Relaxed structures: Fm-3m CaF2(110) on I4/mmm Sr2TiO4(001)

3 cells of CaF2(110) on 4 of Sr2TiO4(001), with [001] along [1-10]; the film is strained by +1.1% and −4.6% in the plane and +2.2% along its normal. The learned potential PET-MAD placed the film on the substrate, for up to three pairs of terminations. DFT then relaxed up to 6 Å on each side of the interface, with the rest of the substrate held and the rest of the film rigid, and the same atoms of each slab alone.

The interface (30 Ca, 60 F, 48 O, 24 Sr and 12 Ti atoms), relaxed in r2SCAN+rVV10:
174
Lattice="3.8813 3.8813 0 -7.7626 7.7626 0 0 0 50.4" pbc="T T F"
O -0.007 3.88 6.859
O 3.875 3.88 6.859
O -3.888 7.762 6.859
O -0.007 7.762 6.859
Sr -1.936 1.946 7.025
Sr 1.946 1.946 7.025
Sr -5.817 5.828 7.025
Sr -1.936 5.828 7.025
Ti 0.002 0.004 8.799
O -0.003 1.942 8.811
Ti -3.879 3.885 8.799
O -1.944 3.882 8.812
Ti 0.002 3.885 8.799
O 1.937 3.882 8.812
O -3.884 5.823 8.811
O -0.003 5.823 8.811
O -5.825 7.764 8.812
Ti -3.879 7.767 8.799
O -1.944 7.764 8.812
O -3.884 9.704 8.811
Sr -1.939 1.944 10.657
Sr 1.942 1.944 10.657
Sr -5.82 5.825 10.657
Sr -1.939 5.825 10.657
O -0.005 3.882 10.812
O 3.876 3.882 10.812
O -3.886 7.763 10.812
O -0.005 7.763 10.812
O -1.941 1.941 13.125
O 1.941 1.941 13.125
O -5.822 5.822 13.125
O -1.941 5.822 13.125
Sr 0 0 13.284
Sr -3.881 3.881 13.284
Sr 0 3.881 13.284
Sr -3.881 7.763 13.284
Ti -1.941 1.941 15.114
O 0 1.941 15.114
Ti 1.941 1.941 15.114
O -1.941 3.881 15.114
O 1.941 3.881 15.114
Ti -5.822 5.822 15.114
O -3.881 5.822 15.114
Ti -1.941 5.822 15.114
O 0 5.822 15.114
O -5.822 7.763 15.114
O -1.941 7.763 15.114
O -3.881 9.703 15.114
Sr 0 0 16.945
Sr -3.881 3.881 16.945
Sr 0 3.881 16.945
Sr -3.881 7.763 16.945
O -1.941 1.941 17.104
O 1.941 1.941 17.104
O -5.822 5.822 17.104
O -1.941 5.822 17.104
O -3.924 11.556 19.342
O -0.02 3.988 19.41
O -3.777 7.731 19.441
Sr 1.95 1.973 19.537
O -0.055 7.734 19.493
Sr -1.913 5.83 19.601
Sr 1.905 5.811 19.561
Sr -1.958 9.677 19.571
O 0.004 1.935 21.217
O -5.819 7.739 21.264
Ti 0 0.027 21.359
O -1.944 3.854 21.397
Ti -0.017 3.853 21.43
O 1.924 3.896 21.369
Ti -3.924 7.762 21.407
O -3.887 9.683 21.403
Ti -3.849 3.913 21.473
O -3.853 5.825 21.455
O -0.038 5.82 21.57
O -1.94 7.784 21.598
Sr -5.785 9.732 23.131
O 0.05 0.095 23.227
Sr 1.912 5.759 23.205
Sr -2.028 9.698 23.233
Sr -1.897 5.975 23.294
O 0.014 3.583 23.365
O -4.163 7.763 23.441
O -3.687 3.982 23.495
F -5.225 5.324 25.641
F 1.589 6.16 25.636
F -5.458 9.904 25.587
Ca -3.051 4.465 25.724
F -2.806 6.73 25.735
Ca -4.963 7.603 25.816
Ca 0.001 2.426 25.923
F -0.777 4.552 25.949
F -7.2 7.987 26.009
F 0.996 3.244 27.747
F -3.67 3.832 27.712
F -4.213 8.514 27.689
Ca -4.451 10.808 27.667
F -1.034 1.437 27.788
Ca 0.491 5.444 27.765
F -6.043 6.501 27.825
Ca -2.025 8.063 27.787
F -1.738 5.838 27.979
F -2.394 2.567 29.732
F -0.361 4.502 29.75
F -4.933 5.12 29.743
F -7.532 7.753 29.715
F -5.532 9.728 29.715
Ca -0.064 2.26 29.75
Ca -2.663 4.853 29.767
F -3.013 7.178 29.759
Ca -5.251 7.451 29.752
F -1.025 1.315 31.698
F 0.873 3.212 31.698
F -3.612 3.903 31.698
Ca 0.57 5.498 31.697
F -1.715 5.8 31.698
F -6.2 6.491 31.698
Ca -2.017 8.085 31.697
F -4.302 8.387 31.698
Ca -4.605 10.673 31.697
Ca -0.077 2.264 33.658
F -2.362 2.565 33.659
F -0.378 4.55 33.659
Ca -2.664 4.851 33.658
F -4.949 5.153 33.659
F -2.966 7.138 33.659
Ca -5.252 7.439 33.658
F -7.537 7.74 33.659
F -5.553 9.725 33.659
F -1.025 1.315 35.62
F 0.873 3.212 35.62
F -3.612 3.903 35.62
Ca 0.57 5.498 35.62
F -1.715 5.8 35.62
F -6.2 6.491 35.62
Ca -2.017 8.085 35.62
F -4.302 8.387 35.62
Ca -4.605 10.673 35.62
Ca -0.077 2.264 37.58
F -2.362 2.565 37.581
F -0.378 4.55 37.581
Ca -2.664 4.851 37.58
F -4.949 5.153 37.581
F -2.966 7.138 37.581
Ca -5.252 7.439 37.58
F -7.537 7.74 37.581
F -5.553 9.725 37.581
F -1.023 1.317 39.548
F 0.873 3.212 39.55
F -3.61 3.905 39.548
Ca 0.57 5.498 39.518
F -1.715 5.799 39.55
F -6.198 6.492 39.548
Ca -2.017 8.085 39.518
F -4.303 8.387 39.55
Ca -4.605 10.673 39.518
F -2.357 2.568 41.477
F -0.382 4.543 41.479
F -4.944 5.155 41.477
F -2.97 7.13 41.479
F -7.532 7.743 41.477
F -5.557 9.718 41.479
Ca -0.077 2.261 41.592
Ca -2.664 4.849 41.592
Ca -5.252 7.436 41.592
Ca 0.572 5.496 43.289
Ca -2.016 8.084 43.289
Ca -4.604 10.671 43.289
F -1.078 1.26 43.486
F 0.93 3.266 43.496
F -3.666 3.847 43.486
F -1.657 5.854 43.496
F -6.253 6.435 43.486
F -4.245 8.441 43.496

The strained slab of Fm-3m CaF2(110) alone (30 Ca and 60 F atoms), relaxed in r2SCAN+rVV10:
90
Lattice="3.8813 3.8813 0 -7.7626 7.7626 0 0 0 30.72" pbc="T T F"
F -2.322 2.604 6.527
F -0.441 4.486 6.53
F -4.91 5.192 6.527
F -3.028 7.074 6.53
F -7.498 7.78 6.527
F -5.616 9.661 6.53
Ca -0.089 2.251 6.717
Ca -2.676 4.838 6.717
Ca -5.264 7.426 6.717
Ca 0.558 5.485 8.422
Ca -2.03 8.073 8.422
Ca -4.617 10.661 8.422
F -1.044 1.296 8.53
F 0.866 3.206 8.531
F -3.631 3.884 8.53
F -1.722 5.793 8.531
F -6.219 6.471 8.53
F -4.309 8.381 8.531
Ca -0.09 2.252 10.49
F -2.376 2.553 10.454
F -0.39 4.539 10.454
Ca -2.677 4.84 10.49
F -4.964 5.141 10.454
F -2.978 7.126 10.454
Ca -5.265 7.427 10.49
F -7.551 7.728 10.454
F -5.565 9.714 10.454
F -1.039 1.304 12.418
F 0.859 3.201 12.419
F -3.626 3.892 12.418
Ca 0.556 5.487 12.418
F -1.728 5.789 12.419
F -6.214 6.48 12.418
Ca -2.031 8.075 12.418
F -4.316 8.376 12.419
Ca -4.619 10.662 12.418
Ca -0.09 2.253 14.379
F -2.375 2.554 14.38
F -0.392 4.539 14.379
Ca -2.678 4.84 14.379
F -4.963 5.142 14.38
F -2.979 7.127 14.379
Ca -5.266 7.428 14.379
F -7.551 7.729 14.38
F -5.567 9.714 14.379
F -1.039 1.304 16.34
F 0.859 3.201 16.341
F -3.626 3.892 16.34
Ca 0.556 5.487 16.34
F -1.728 5.789 16.341
F -6.214 6.48 16.34
Ca -2.031 8.075 16.34
F -4.316 8.376 16.341
Ca -4.619 10.662 16.34
Ca -0.09 2.253 18.301
F -2.375 2.554 18.302
F -0.392 4.539 18.302
Ca -2.678 4.84 18.301
F -4.963 5.142 18.302
F -2.979 7.127 18.302
Ca -5.266 7.428 18.301
F -7.551 7.729 18.302
F -5.567 9.714 18.302
Ca 0.557 5.487 20.238
Ca -2.031 8.074 20.238
Ca -4.619 10.662 20.238
F -1.037 1.306 20.269
F 0.859 3.201 20.27
F -3.624 3.894 20.269
F -1.729 5.788 20.27
F -6.212 6.481 20.269
F -4.316 8.376 20.27
F -2.37 2.557 22.198
F -0.396 4.532 22.2
F -4.958 5.144 22.198
F -2.984 7.119 22.2
F -7.546 7.732 22.198
F -5.571 9.707 22.2
Ca -0.091 2.25 22.312
Ca -2.678 4.838 22.312
Ca -5.266 7.425 22.312
Ca 0.558 5.485 24.009
Ca -2.03 8.073 24.009
Ca -4.617 10.66 24.009
F -1.092 1.249 24.207
F 0.916 3.255 24.217
F -3.679 3.837 24.207
F -1.671 5.843 24.217
F -6.267 6.424 24.207
F -4.259 8.43 24.217
